Relaxed structures: amorphous Al0.7Zn0.3O0.98N0.25 on GaN

The learned potential PET-MAD made the insulator by melting and quenching. DFT then relaxed each cell, the stacks only partly.

A periodic stack with two interfaces, and hydrogen caps where the channel is cut (Al44Ga120H18N138O67Zn19), relaxed in r2SCAN:
406
Lattice="9.5674 5.5237 0 -9.5674 5.5237 0 0 0 46.9217" pbc="T T T"
Ga 6.335 5.549 0.02
Ga -1.654 2.774 0.142
Ga -0.049 5.502 0.087
Ga -3.252 5.556 0.088
Ga 4.722 8.305 0.139
Ga -1.606 8.298 0.308
N 0.01 1.876 0.557
N 3.201 1.861 0.552
N -7.966 4.618 0.633
N 1.546 4.583 0.625
N 4.703 4.647 0.576
N -4.831 4.637 0.667
N -1.646 4.63 0.707
N 7.967 4.625 0.661
N -3.233 7.417 0.651
N -0.023 7.356 0.67
N 3.127 7.365 0.666
N 6.338 7.371 0.735
Ga 3.189 1.843 2.525
Ga 4.76 4.609 2.538
Ga 0.017 1.852 2.554
Ga -7.961 4.603 2.567
Ga -4.802 4.609 2.602
Ga -1.599 4.609 2.633
Ga 1.601 4.592 2.563
Ga 7.974 4.625 2.626
Ga -3.214 7.371 2.623
Ga 0.017 7.361 2.629
Ga 3.175 7.353 2.584
Ga 6.369 7.364 2.64
N 0 0 3.237
N -4.784 2.762 3.237
N -1.595 2.762 3.237
N 1.595 2.762 3.237
N 4.784 2.762 3.237
N -6.378 5.524 3.237
N -3.189 5.524 3.237
N 0 5.524 3.237
N 3.189 5.524 3.237
N 6.378 5.524 3.237
N -1.595 8.286 3.237
N 1.595 8.286 3.237
Ga 0 0 5.194
Ga -4.784 2.762 5.194
Ga -1.595 2.762 5.194
Ga 1.595 2.762 5.194
Ga 4.784 2.762 5.194
Ga -6.378 5.524 5.194
Ga -3.189 5.524 5.194
Ga 0 5.524 5.194
Ga 3.189 5.524 5.194
Ga 6.378 5.524 5.194
Ga -1.595 8.286 5.194
Ga 1.595 8.286 5.194
N -3.189 1.841 5.835
N 0 1.841 5.835
N 3.189 1.841 5.835
N -7.973 4.603 5.835
N -4.784 4.603 5.835
N -1.595 4.603 5.835
N 1.595 4.603 5.835
N 4.784 4.603 5.835
N 7.973 4.603 5.835
N -3.189 7.365 5.835
N 0 7.365 5.835
N 3.189 7.365 5.835
Ga -3.189 1.841 7.792
Ga 0 1.841 7.792
Ga 3.189 1.841 7.792
Ga -7.973 4.603 7.792
Ga -4.784 4.603 7.792
Ga -1.595 4.603 7.792
Ga 1.595 4.603 7.792
Ga 4.784 4.603 7.792
Ga 7.973 4.603 7.792
Ga -3.189 7.365 7.792
Ga 0 7.365 7.792
Ga 3.189 7.365 7.792
N 0 0 8.432
N -4.784 2.762 8.432
N -1.595 2.762 8.432
N 1.595 2.762 8.432
N 4.784 2.762 8.432
N -6.378 5.524 8.432
N -3.189 5.524 8.432
N 0 5.524 8.432
N 3.189 5.524 8.432
N 6.378 5.524 8.432
N -1.595 8.286 8.432
N 1.595 8.286 8.432
Ga 0 0 10.389
Ga -4.784 2.762 10.389
Ga -1.595 2.762 10.389
Ga 1.595 2.762 10.389
Ga 4.784 2.762 10.389
Ga -6.378 5.524 10.389
Ga -3.189 5.524 10.389
Ga 0 5.524 10.389
Ga 3.189 5.524 10.389
Ga 6.378 5.524 10.389
Ga -1.595 8.286 10.389
Ga 1.595 8.286 10.389
N -3.189 1.841 11.029
N 0 1.841 11.029
N 3.189 1.841 11.029
N -7.973 4.603 11.029
N -4.784 4.603 11.029
N -1.595 4.603 11.029
N 1.595 4.603 11.029
N 4.784 4.603 11.029
N 7.973 4.603 11.029
N -3.189 7.365 11.029
N 0 7.365 11.029
N 3.189 7.365 11.029
H -3.189 1.841 12.049
H 0 1.841 12.049
H 3.189 1.841 12.049
H -7.973 4.603 12.049
H -1.595 4.603 12.049
H 4.784 4.603 12.049
H -3.189 7.365 12.049
H 0 7.365 12.049
H 3.189 7.365 12.049
H -3.189 1.841 16.009
H 0 1.841 16.009
H 3.189 1.841 16.009
H -7.973 4.603 16.009
H -1.595 4.603 16.009
H 4.784 4.603 16.009
H -3.189 7.365 16.009
H 0 7.365 16.009
H 3.189 7.365 16.009
N -3.189 1.841 17.029
N 0 1.841 17.029
N 3.189 1.841 17.029
N -7.973 4.603 17.029
N -4.784 4.603 17.029
N -1.595 4.603 17.029
N 1.595 4.603 17.029
N 4.784 4.603 17.029
N 7.973 4.603 17.029
N -3.189 7.365 17.029
N 0 7.365 17.029
N 3.189 7.365 17.029
Ga 0 0 17.669
Ga -4.784 2.762 17.669
Ga -1.595 2.762 17.669
Ga 1.595 2.762 17.669
Ga 4.784 2.762 17.669
Ga -6.378 5.524 17.669
Ga -3.189 5.524 17.669
Ga 0 5.524 17.669
Ga 3.189 5.524 17.669
Ga 6.378 5.524 17.669
Ga -1.595 8.286 17.669
Ga 1.595 8.286 17.669
N 0 0 19.626
N -4.784 2.762 19.626
N -1.595 2.762 19.626
N 1.595 2.762 19.626
N 4.784 2.762 19.626
N -6.378 5.524 19.626
N -3.189 5.524 19.626
N 0 5.524 19.626
N 3.189 5.524 19.626
N 6.378 5.524 19.626
N -1.595 8.286 19.626
N 1.595 8.286 19.626
Ga -3.189 1.841 20.266
Ga 0 1.841 20.266
Ga 3.189 1.841 20.266
Ga -7.973 4.603 20.266
Ga -4.784 4.603 20.266
Ga -1.595 4.603 20.266
Ga 1.595 4.603 20.266
Ga 4.784 4.603 20.266
Ga 7.973 4.603 20.266
Ga -3.189 7.365 20.266
Ga 0 7.365 20.266
Ga 3.189 7.365 20.266
N -3.189 1.841 22.223
N 0 1.841 22.223
N 3.189 1.841 22.223
N -7.973 4.603 22.223
N -4.784 4.603 22.223
N -1.595 4.603 22.223
N 1.595 4.603 22.223
N 4.784 4.603 22.223
N 7.973 4.603 22.223
N -3.189 7.365 22.223
N 0 7.365 22.223
N 3.189 7.365 22.223
Ga 0 0 22.863
Ga -4.784 2.762 22.863
Ga -1.595 2.762 22.863
Ga 1.595 2.762 22.863
Ga 4.784 2.762 22.863
Ga -6.378 5.524 22.863
Ga -3.189 5.524 22.863
Ga 0 5.524 22.863
Ga 3.189 5.524 22.863
Ga 6.378 5.524 22.863
Ga -1.595 8.286 22.863
Ga 1.595 8.286 22.863
N 0 0 24.82
N -4.784 2.762 24.82
N -1.595 2.762 24.82
N 1.595 2.762 24.82
N 4.784 2.762 24.82
N -6.378 5.524 24.82
N -3.189 5.524 24.82
N 0 5.524 24.82
N 3.189 5.524 24.82
N 6.378 5.524 24.82
N -1.595 8.286 24.82
N 1.595 8.286 24.82
Ga -4.797 4.598 25.447
Ga -3.194 7.365 25.414
Ga 0.002 7.357 25.448
Ga -3.168 1.834 25.482
Ga 0.01 1.844 25.492
Ga -7.969 4.606 25.45
Ga -1.582 4.598 25.468
Ga 1.605 4.602 25.474
Ga 4.793 4.613 25.502
Ga 7.959 4.616 25.462
Ga -6.379 7.361 25.475
Ga 3.201 7.357 25.464
N -3.175 7.337 27.337
N -3.082 1.832 27.427
N -4.798 4.58 27.378
N -1.55 4.601 27.441
N 1.628 4.585 27.405
N 7.949 4.611 27.405
N -6.347 7.344 27.435
N 0.017 7.344 27.407
N 3.244 7.347 27.407
N 1.602 10.114 27.387
N 0.066 1.821 27.476
N 4.835 4.603 27.462
Ga -3.189 5.494 27.901
Ga -1.594 8.275 27.919
Ga -4.701 2.717 27.997
Ga -4.737 8.267 28.008
Ga 1.64 8.265 27.96
Ga -0.004 11.003 28.002
Ga -1.509 2.775 28.142
Ga 1.67 2.764 28.095
Ga -6.391 5.51 28.116
Ga 0.056 5.514 28.07
Ga 3.224 5.501 28.153
Ga 6.394 5.564 28.227
O -1.976 8.329 29.749
O -4.24 2.911 29.784
O -3.485 5.622 29.752
O 1.543 8.186 29.827
O -0.091 10.498 29.829
O 0.351 5.456 29.943
O -4.692 8.058 29.876
O 1.836 2.938 29.996
O -1.097 2.952 29.97
N -6.465 5.146 29.988
N 3.208 5.537 30.01
N 6.523 5.682 30.194
Al -4.75 4.473 30.295
Al -3.159 7.205 30.489
Al 1.447 9.862 30.525
Al -1.682 9.958 30.534
Al 1.738 6.534 30.609
Al 0.334 3.769 30.682
Al 3.46 3.167 30.861
Zn -2.651 2.114 30.977
Al 4.757 5.678 31.028
O 4.442 4.186 31.935
Al -6.372 5.664 31.895
O -2.397 6.631 31.986
O -4.919 4.531 32.063
O -5.996 7.34 32.117
O -1.345 9.274 32.087
O 4.382 6.96 32.152
Zn -0.591 7.235 32.241
N -7.966 4.857 32.282
N 1.298 7.039 32.329
O 0.595 3.905 32.366
N -2.78 2.924 32.898
Al -4.667 2.859 32.999
Zn -2.854 4.931 32.964
Zn -4.659 8.257 33.189
Zn 2.058 8.662 33.183
Zn 2.697 6.181 33.377
Al -1.802 9.651 33.709
O -0.072 1.588 33.812
Al -8.667 5.545 33.864
O 6.873 5.683 33.878
Al -1.894 1.736 34.027
Al 0.63 3.286 33.967
N 3.672 8.622 34.324
O -3.778 5.813 34.433
N -3.272 8.739 34.406
O -0.221 9.822 34.505
O 3.914 5.303 34.586
O -7.179 5.774 34.77
O 2.161 3.302 34.87
Al 5.564 4.914 34.92
Zn -5.388 4.853 35.123
O -0.519 4.003 35.222
O 1.445 5.898 35.211
Al -2.975 7.111 35.279
O -1.228 6.922 35.578
Al 2.676 4.784 35.729
O -1.897 1.702 35.83
Zn 2.401 1.715 35.911
Al -0.098 5.645 35.939
Zn 3.178 7.975 36.056
Zn -0.097 8.705 36.213
Al -0.849 2.9 36.619
N 5.66 5.112 36.728
O -3.793 7.486 36.813
O 1.539 8.161 36.939
O -4.639 4.845 37.02
Al 7.31 5.914 36.978
O -1.542 9.748 37.014
O 0.65 2.146 37.055
O 4.645 7.655 37.285
Al -3.292 9.062 37.39
O 2.842 4.926 37.487
O -6.292 7.101 37.63
O -2.073 3.595 37.716
O 0.057 5.112 37.715
Al -3.917 3.453 37.778
Al -4.649 6.344 37.952
Zn 4.495 5.921 38.187
Al 1.715 1.771 38.386
Al 1.597 4.955 38.733
N 7.807 6.27 38.698
Al -1.389 4.841 38.816
O -2.528 6.122 38.758
Zn 1.325 7.758 38.776
O -0.519 8.34 38.864
Al -1.385 9.922 38.97
N -3.052 8.954 39.189
O -8.469 5.95 39.31
O 1.556 3.251 39.435
O -3.899 3.148 39.545
Al -1.937 7.549 39.537
O -4.951 5.832 39.608
Al 6.483 7.066 39.777
N 1.617 6.206 40.089
O 2.188 8.944 40.147
Al -0.452 1 40.183
Zn -5.522 3.976 40.199
N 5.076 5.959 40.26
Zn 5.101 3.996 40.354
O -0.848 4.837 40.496
O -0.732 10.325 40.666
O -1.712 2.099 40.807
O 3.766 2.604 41.004
Al -8.047 4.992 40.954
Al 2.017 2.758 41.11
Al -5.24 6.469 41.199
O -1.516 7.545 41.244
Al 0.65 5.265 41.401
O 0.945 1.329 41.51
Al 1.8 7.662 41.458
O -6.442 5.291 41.669
Zn -2.246 5.84 41.796
Al 4.641 6.345 42.003
Al -0.94 9.06 41.978
O 3.314 7.438 42.345
O 0.887 9.252 42.251
Al -2.033 2.59 42.403
N 1.541 3.939 42.404
O -3.998 6.365 42.405
O 0.688 6.589 42.611
O 5.952 7.402 42.831
O -1.897 4.269 42.917
O 4.456 4.803 43.017
N -2.031 9.589 43.276
O -1.042 1.568 43.417
Zn 0.704 2.359 43.449
Al 2.776 4.239 43.816
Al 5.875 4.204 44.007
Al 8.168 5.506 44.171
Zn -4.783 6.308 44.166
Zn 1.616 9.947 44.192
Zn 3.196 7.564 44.318
Al 0.941 6.508 44.368
Al -1.874 4.689 44.601
Al 6.163 7.44 44.618
O 1.93 2.912 44.889
O 4.994 2.921 44.94
O -6.381 5.494 44.948
N 2.574 5.69 44.919
N 1.392 8.19 44.995
O -0.377 5.522 45.122
N 6.5 5.712 45.09
O 0.092 10.944 45.092
O -3.189 5.665 45.175
O 4.738 8.194 45.227
O -2.135 3.059 45.276
Ga 1.635 2.791 46.736
Ga 4.765 2.83 46.793
Ga -6.4 5.534 46.795
Ga 3.068 5.574 46.754
Ga 1.566 8.306 46.845
Ga -9.542 5.525 46.916

A periodic stack with two interfaces, and hydrogen caps where the channel is cut (Al44Ga120H18N138O67Zn19), relaxed in r2SCAN:
406
Lattice="9.5674 5.5237 0 -9.5674 5.5237 0 0 0 47.9878" pbc="T T T"
Ga 0.017 0.064 0.006
Ga -1.571 2.781 0.025
Ga 1.589 2.801 0.002
Ga 4.907 2.854 0.049
Ga 3.248 5.501 -0.005
Ga -4.732 2.837 0.059
Ga -6.34 5.571 0.104
Ga -3.156 5.646 0.074
Ga 1.625 8.364 0.065
N 7.99 4.627 0.494
N -1.536 4.653 0.546
N -3.161 1.853 0.624
N 3.231 1.923 0.568
N 1.616 4.634 0.629
N 0.052 7.419 0.646
N 3.23 7.387 0.56
N 0.022 1.888 0.667
N -7.96 4.68 0.69
N -4.75 4.656 0.716
N 4.804 4.687 0.735
N -3.085 7.455 0.697
Ga -1.603 10.116 2.506
Ga 0.002 1.844 2.607
Ga 3.198 1.861 2.574
Ga -7.978 4.613 2.619
Ga -4.777 4.609 2.631
Ga -1.583 4.612 2.56
Ga 1.596 4.611 2.582
Ga 4.79 4.62 2.623
Ga -3.166 7.385 2.593
Ga -0.01 7.376 2.571
Ga 3.194 7.363 2.568
Ga 6.382 7.354 2.574
N 0 0 3.237
N -4.784 2.762 3.237
N -1.595 2.762 3.237
N 1.595 2.762 3.237
N 4.784 2.762 3.237
N -6.378 5.524 3.237
N -3.189 5.524 3.237
N 0 5.524 3.237
N 3.189 5.524 3.237
N 6.378 5.524 3.237
N -1.595 8.286 3.237
N 1.595 8.286 3.237
Ga 0 0 5.194
Ga -4.784 2.762 5.194
Ga -1.595 2.762 5.194
Ga 1.595 2.762 5.194
Ga 4.784 2.762 5.194
Ga -6.378 5.524 5.194
Ga -3.189 5.524 5.194
Ga 0 5.524 5.194
Ga 3.189 5.524 5.194
Ga 6.378 5.524 5.194
Ga -1.595 8.286 5.194
Ga 1.595 8.286 5.194
N -3.189 1.841 5.835
N 0 1.841 5.835
N 3.189 1.841 5.835
N -7.973 4.603 5.835
N -4.784 4.603 5.835
N -1.595 4.603 5.835
N 1.595 4.603 5.835
N 4.784 4.603 5.835
N 7.973 4.603 5.835
N -3.189 7.365 5.835
N 0 7.365 5.835
N 3.189 7.365 5.835
Ga -3.189 1.841 7.792
Ga 0 1.841 7.792
Ga 3.189 1.841 7.792
Ga -7.973 4.603 7.792
Ga -4.784 4.603 7.792
Ga -1.595 4.603 7.792
Ga 1.595 4.603 7.792
Ga 4.784 4.603 7.792
Ga 7.973 4.603 7.792
Ga -3.189 7.365 7.792
Ga 0 7.365 7.792
Ga 3.189 7.365 7.792
N 0 0 8.432
N -4.784 2.762 8.432
N -1.595 2.762 8.432
N 1.595 2.762 8.432
N 4.784 2.762 8.432
N -6.378 5.524 8.432
N -3.189 5.524 8.432
N 0 5.524 8.432
N 3.189 5.524 8.432
N 6.378 5.524 8.432
N -1.595 8.286 8.432
N 1.595 8.286 8.432
Ga 0 0 10.389
Ga -4.784 2.762 10.389
Ga -1.595 2.762 10.389
Ga 1.595 2.762 10.389
Ga 4.784 2.762 10.389
Ga -6.378 5.524 10.389
Ga -3.189 5.524 10.389
Ga 0 5.524 10.389
Ga 3.189 5.524 10.389
Ga 6.378 5.524 10.389
Ga -1.595 8.286 10.389
Ga 1.595 8.286 10.389
N -3.189 1.841 11.029
N 0 1.841 11.029
N 3.189 1.841 11.029
N -7.973 4.603 11.029
N -4.784 4.603 11.029
N -1.595 4.603 11.029
N 1.595 4.603 11.029
N 4.784 4.603 11.029
N 7.973 4.603 11.029
N -3.189 7.365 11.029
N 0 7.365 11.029
N 3.189 7.365 11.029
H -3.189 1.841 12.049
H 0 1.841 12.049
H 3.189 1.841 12.049
H -7.973 4.603 12.049
H -1.595 4.603 12.049
H 4.784 4.603 12.049
H -3.189 7.365 12.049
H 0 7.365 12.049
H 3.189 7.365 12.049
H -3.189 1.841 16.009
H 0 1.841 16.009
H 3.189 1.841 16.009
H -7.973 4.603 16.009
H -1.595 4.603 16.009
H 4.784 4.603 16.009
H -3.189 7.365 16.009
H 0 7.365 16.009
H 3.189 7.365 16.009
N -3.189 1.841 17.029
N 0 1.841 17.029
N 3.189 1.841 17.029
N -7.973 4.603 17.029
N -4.784 4.603 17.029
N -1.595 4.603 17.029
N 1.595 4.603 17.029
N 4.784 4.603 17.029
N 7.973 4.603 17.029
N -3.189 7.365 17.029
N 0 7.365 17.029
N 3.189 7.365 17.029
Ga 0 0 17.669
Ga -4.784 2.762 17.669
Ga -1.595 2.762 17.669
Ga 1.595 2.762 17.669
Ga 4.784 2.762 17.669
Ga -6.378 5.524 17.669
Ga -3.189 5.524 17.669
Ga 0 5.524 17.669
Ga 3.189 5.524 17.669
Ga 6.378 5.524 17.669
Ga -1.595 8.286 17.669
Ga 1.595 8.286 17.669
N 0 0 19.626
N -4.784 2.762 19.626
N -1.595 2.762 19.626
N 1.595 2.762 19.626
N 4.784 2.762 19.626
N -6.378 5.524 19.626
N -3.189 5.524 19.626
N 0 5.524 19.626
N 3.189 5.524 19.626
N 6.378 5.524 19.626
N -1.595 8.286 19.626
N 1.595 8.286 19.626
Ga -3.189 1.841 20.266
Ga 0 1.841 20.266
Ga 3.189 1.841 20.266
Ga -7.973 4.603 20.266
Ga -4.784 4.603 20.266
Ga -1.595 4.603 20.266
Ga 1.595 4.603 20.266
Ga 4.784 4.603 20.266
Ga 7.973 4.603 20.266
Ga -3.189 7.365 20.266
Ga 0 7.365 20.266
Ga 3.189 7.365 20.266
N -3.189 1.841 22.223
N 0 1.841 22.223
N 3.189 1.841 22.223
N -7.973 4.603 22.223
N -4.784 4.603 22.223
N -1.595 4.603 22.223
N 1.595 4.603 22.223
N 4.784 4.603 22.223
N 7.973 4.603 22.223
N -3.189 7.365 22.223
N 0 7.365 22.223
N 3.189 7.365 22.223
Ga 0 0 22.863
Ga -4.784 2.762 22.863
Ga -1.595 2.762 22.863
Ga 1.595 2.762 22.863
Ga 4.784 2.762 22.863
Ga -6.378 5.524 22.863
Ga -3.189 5.524 22.863
Ga 0 5.524 22.863
Ga 3.189 5.524 22.863
Ga 6.378 5.524 22.863
Ga -1.595 8.286 22.863
Ga 1.595 8.286 22.863
N 0 0 24.82
N -4.784 2.762 24.82
N -1.595 2.762 24.82
N 1.595 2.762 24.82
N 4.784 2.762 24.82
N -6.378 5.524 24.82
N -3.189 5.524 24.82
N 0 5.524 24.82
N 3.189 5.524 24.82
N 6.378 5.524 24.82
N -1.595 8.286 24.82
N 1.595 8.286 24.82
Ga -3.195 7.36 25.445
Ga 3.179 7.363 25.43
Ga -3.18 1.838 25.452
Ga -0.015 1.844 25.493
Ga 3.179 1.834 25.474
Ga -4.791 4.597 25.464
Ga -1.598 4.59 25.496
Ga 1.583 4.598 25.465
Ga 4.788 4.596 25.47
Ga 0 7.359 25.473
Ga -1.596 10.121 25.456
Ga 1.59 10.12 25.478
N -4.827 4.524 27.428
N 1.548 4.564 27.429
N 4.77 4.551 27.427
N -6.446 7.303 27.418
N -3.223 7.307 27.385
N -0.026 7.324 27.429
N 3.132 7.318 27.363
N 6.371 7.313 27.37
N -1.606 10.064 27.412
N 1.545 10.069 27.447
N -0.067 1.815 27.476
N -1.64 4.545 27.464
Ga -3.252 5.463 28.012
Ga 3.156 5.486 27.957
Ga -1.642 8.225 28.007
Ga 4.759 8.171 27.965
Ga -0.041 11.009 28.035
Ga 1.54 2.723 28.066
Ga -6.426 5.448 28.12
Ga -0.042 5.483 28.129
Ga 6.389 5.49 28.069
Ga -4.827 8.199 28.063
Ga 1.576 8.218 28.078
Ga -1.696 2.711 28.218
O 4.671 7.738 29.769
O 3.185 5.475 29.865
O -3.328 5.621 29.931
O -1.699 8.075 29.929
O 1.481 2.773 29.984
N -6.382 5.351 30.015
N -0.186 5.545 30.026
N 6.475 5.503 29.963
O 9.441 5.48 29.981
N -4.865 8.013 29.955
O 1.619 8.126 29.983
N -1.79 2.57 30.158
Zn 3.214 3.58 30.486
Al -1.764 6.354 30.524
Zn 6.053 3.695 30.647
Al 4.771 6.087 30.583
Al -4.911 6.306 30.643
Zn -0.022 9.031 30.61
Zn -0.303 3.719 30.732
Zn -7.939 6.363 30.667
Zn 1.466 6.219 30.843
Al 7.973 6.324 30.752
Zn 3.321 9.04 30.794
Zn -3.487 2.929 31.129
N 4.845 4.817 31.974
O -2.045 6.255 32.22
N 4.469 8.426 32.304
O -5.208 6.296 32.391
O -0.088 8.82 32.462
O 1.37 1.352 32.586
O 1.966 5.44 32.654
N 8.174 6.266 32.668
O -0.631 3.705 32.752
Zn 6.482 5.244 33.077
Al 3.546 4.764 33.231
Al -0.204 2.084 33.327
Al -6.549 6.977 33.3
Zn -1.485 7.811 33.295
Al -1.531 5.069 33.443
Zn -0.124 10.448 33.387
Zn -4.615 4.543 33.462
Al 3.577 7.728 33.881
O 3.061 3.142 33.957
O -2.699 9.102 34.058
Al 1.222 5.92 34.238
O 4.081 6.075 34.311
O -0.508 6.225 34.321
O 1.733 7.603 34.334
O -2.92 4.704 34.407
O -6.464 6.07 34.771
O -5.683 3.59 34.861
O 0.32 2.332 35.019
O 0.761 10.078 35.196
Al 1.857 3.143 35.431
Al 0.599 8.286 35.65
Al -6.952 4.445 35.686
N 1.782 4.942 35.731
Al -2.982 8.761 35.761
O -3.949 7.235 35.939
Zn -2.934 5.534 36.124
Zn 3.712 5.307 36.169
Al -5.607 6.773 36.182
N -1.144 8.758 36.451
O 5.546 4.414 36.575
O 7.695 6.165 36.719
Al -0.487 10.524 36.66
O 2.677 2.297 36.774
O 1.995 8.43 36.766
Zn -0.599 2.163 36.958
O -6.155 5.262 37.034
O -1.406 6.148 37.342
O 4.526 6.708 37.329
Zn 0.725 5.053 37.447
O 0.639 0.466 37.535
Al 6.092 5.843 37.483
O -3.615 4.568 37.828
Al 3 7.464 37.919
N -0.551 3.658 38.143
Al -1.397 7.799 38.079
Al -7.397 6.601 38.191
Al -1.968 4.816 38.419
Al -5.246 4.781 38.563
O 2.086 6.068 38.6
O -2.944 8.031 38.999
O -0.167 8.305 39.137
O 3.619 8.663 39.114
O 6.481 5.354 39.209
N -5.886 6.293 39.282
O 1.567 2.193 39.462
Al 5.558 3.841 39.676
O 3.751 3.879 39.659
Al 0.085 3.039 39.793
O -2.069 5.577 39.962
Al 3.177 2.2 40.247
Al 2.406 5.169 40.17
O -1.084 1.992 40.596
Al 7.627 5.937 40.588
Al -2.778 7.158 40.69
Al 3.235 8.062 40.787
Al -0.097 8.628 40.831
N 0.684 4.443 40.898
O -0.787 10.264 41.214
Al -0.932 5.341 41.334
O -3.679 8.71 41.263
O 1.617 8.674 41.311
N 3.203 6.297 41.361
O -1.082 7.2 41.524
O -3.94 6.35 41.813
O 6.547 6.62 41.773
O 3.163 2.423 41.985
N -5.333 3.221 42.201
O -2.15 4.222 42.216
Al -1.825 2.43 42.508
Al -4.022 4.661 42.513
Al -4.702 7.897 42.539
Zn 1.241 3.148 42.55
Al 5.115 7.09 42.704
Zn 0.254 0.168 42.797
Al 2.327 8.911 42.971
Al 2.687 5.984 43.121
N -0.217 2.005 43.426
N -8.003 4.764 43.746
O -3.17 2.346 43.802
O 1.845 4.581 43.763
O 4.35 5.922 43.845
O 1.715 7.36 43.842
O 5.214 3.181 44.039
O -4.576 5.226 44.001
Al 4.902 4.636 45.19
Al -0.059 1.924 45.3
Al 0.498 7.491 45.324
Zn -3.021 7.701 45.295
Al -3.217 2.07 45.496
Al 1.733 4.565 45.491
Al -7.911 4.8 45.502
Al -4.727 4.895 45.621
N -1.198 7.954 45.837
O 5.984 5.947 46.034
O -1.579 2.419 46.139
O 1.165 3.004 46.102
O 0.686 5.842 46.121
O 0.391 0.38 46.151
O -4.391 3.198 46.213
O 3.316 4.925 46.162
O -6.355 5.292 46.248
O 1.512 8.673 46.223
O -3.565 5.963 46.329
O 5.549 3.467 46.46
Ga -1.51 8.281 47.676
Ga 6.348 5.495 47.861
Ga 0.071 5.628 47.94
